Relaxed surfaces of Sc2CO (Fd-3m)

Miller indices refer to the conventional cell with roughly a = 9.1 Å. A slab's termination, or an adsorbate's site, needn't be the most stable one. Unless it was free, the lattice is the bulk crystal's, which may come from another functional.

A (100) slab (12 C, 12 O and 24 Sc atoms), relaxed in r2SCAN:
48
Lattice="6.4696 0 0 0 6.4696 0 0 0 26.4027" pbc="T T F"
C 1.617 1.59 7.517
Sc 0.049 3.235 7.549
Sc 3.186 3.235 7.549
C 1.617 4.88 7.517
Sc 0.066 0 7.554
Sc 3.169 0 7.554
O 4.852 1.568 7.575
O 4.852 4.901 7.575
O 0.005 0 9.747
O 3.23 0 9.747
Sc 1.617 1.669 9.743
Sc 1.617 4.8 9.743
Sc 4.852 1.666 9.794
C 0 3.235 9.768
C 3.235 3.235 9.768
Sc 4.852 4.803 9.794
Sc 3.283 3.235 12.02
Sc 6.422 3.235 12.02
Sc 3.281 0 12.096
Sc 6.423 0 12.096
O 1.617 1.616 12.054
C 4.852 1.616 12.06
O 1.617 4.854 12.054
C 4.852 4.854 12.06
C 3.236 0 14.343
C 6.468 0 14.343
Sc 4.852 1.571 14.306
O 3.237 3.235 14.349
O 6.468 3.235 14.349
Sc 4.852 4.899 14.306
Sc 1.617 1.57 14.383
Sc 1.617 4.9 14.383
Sc 0.049 0 16.609
Sc 3.186 0 16.609
C 1.617 1.617 16.635
C 1.617 4.853 16.635
O 4.852 1.622 16.655
Sc 0.052 3.235 16.659
Sc 3.183 3.235 16.659
O 4.852 4.847 16.655
O 3.284 0 18.827
O 6.421 0 18.827
Sc 4.852 1.684 18.849
Sc 4.852 4.786 18.849
Sc 1.617 1.666 18.854
C 3.263 3.235 18.885
C 6.442 3.235 18.885
Sc 1.617 4.804 18.854

A (100) slab (8 C, 8 O and 16 Sc atoms), relaxed in RPBE:
32
Lattice="6.5476 0 0 0 6.5476 0 0 0 21.9202" pbc="T T F"
C 1.637 1.608 7.528
C 1.637 4.94 7.528
Sc 0.076 0 7.574
Sc 3.198 0 7.574
O 4.911 1.589 7.576
Sc 0.058 3.274 7.565
Sc 3.216 3.274 7.565
O 4.911 4.959 7.576
O 0.008 0 9.781
O 3.265 0 9.781
Sc 1.637 1.7 9.769
Sc 4.911 1.698 9.829
C 0.001 3.274 9.799
C 3.273 3.274 9.799
Sc 1.637 4.848 9.769
Sc 4.911 4.849 9.829
O 1.637 1.629 12.139
C 4.911 1.636 12.121
Sc 3.335 3.274 12.091
Sc 6.486 3.274 12.091
O 1.637 4.919 12.139
C 4.911 4.912 12.121
Sc 3.337 0 12.151
Sc 6.485 0 12.151
Sc 1.637 1.561 14.346
O 0.048 3.274 14.344
O 3.225 3.274 14.344
Sc 1.637 4.987 14.346
C 0.029 0 14.392
C 3.245 0 14.392
Sc 4.911 1.579 14.355
Sc 4.911 4.968 14.355

A (100) slab with N added as an adsorbate (8 C, 1 N, 8 O and 16 Sc atoms), relaxed in RPBE with the first 16 atoms held:
33
Lattice="6.5476 0 0 0 6.5476 0 0 0 21.9202" pbc="T T F"
Sc 0.076 0 6.324
Sc 3.198 0 6.324
C 1.637 1.608 6.278
O 4.911 1.589 6.326
Sc 0.058 3.274 6.315
Sc 3.216 3.274 6.315
C 1.637 4.94 6.278
O 4.911 4.959 6.326
O 0.008 0 8.531
O 3.265 0 8.531
Sc 1.637 1.7 8.519
C 0.001 3.274 8.549
C 3.273 3.274 8.549
Sc 1.637 4.848 8.519
Sc 4.911 1.698 8.579
Sc 4.911 4.849 8.579
Sc 3.349 3.274 10.834
Sc 6.476 3.274 10.799
Sc 3.347 0 10.882
Sc 6.478 0 10.887
O 1.636 1.649 10.904
C 4.92 1.626 10.885
O 1.636 4.899 10.904
C 4.92 4.922 10.885
Sc 1.611 1.639 13.046
Sc 1.611 4.909 13.046
C 0.134 0 13.146
C 3.258 0 13.096
O 0.076 3.274 13.129
O 3.219 3.274 13.14
Sc 4.984 1.621 13.152
Sc 4.984 4.926 13.152
N 3.899 0 14.237

A (100) slab with N added as an adsorbate (8 C, 1 N, 8 O and 16 Sc atoms), relaxed in RPBE with the first 16 atoms held:
33
Lattice="6.5476 0 0 0 6.5476 0 0 0 21.9202" pbc="T T F"
Sc 0.076 0 6.324
Sc 3.198 0 6.324
C 1.637 1.608 6.278
O 4.911 1.589 6.326
Sc 0.058 3.274 6.315
Sc 3.216 3.274 6.315
C 1.637 4.94 6.278
O 4.911 4.959 6.326
O 0.008 0 8.531
O 3.265 0 8.531
Sc 1.637 1.7 8.519
C 0.001 3.274 8.549
C 3.273 3.274 8.549
Sc 1.637 4.848 8.519
Sc 4.911 1.698 8.579
Sc 4.911 4.849 8.579
Sc 3.303 3.274 10.801
Sc 6.5 3.274 10.836
Sc 3.323 0 10.894
Sc 6.489 0 10.901
O 1.644 1.639 10.881
C 4.898 1.641 10.881
O 1.644 4.908 10.88
C 4.898 4.907 10.881
C 0.019 0 13.089
Sc 4.874 1.654 13.067
O 0.028 3.274 13.13
O 3.248 3.274 13.138
Sc 4.874 4.894 13.068
C 3.291 0.001 13.152
Sc 1.689 1.59 13.179
Sc 1.689 4.958 13.18
N 0.563 0.001 14.287
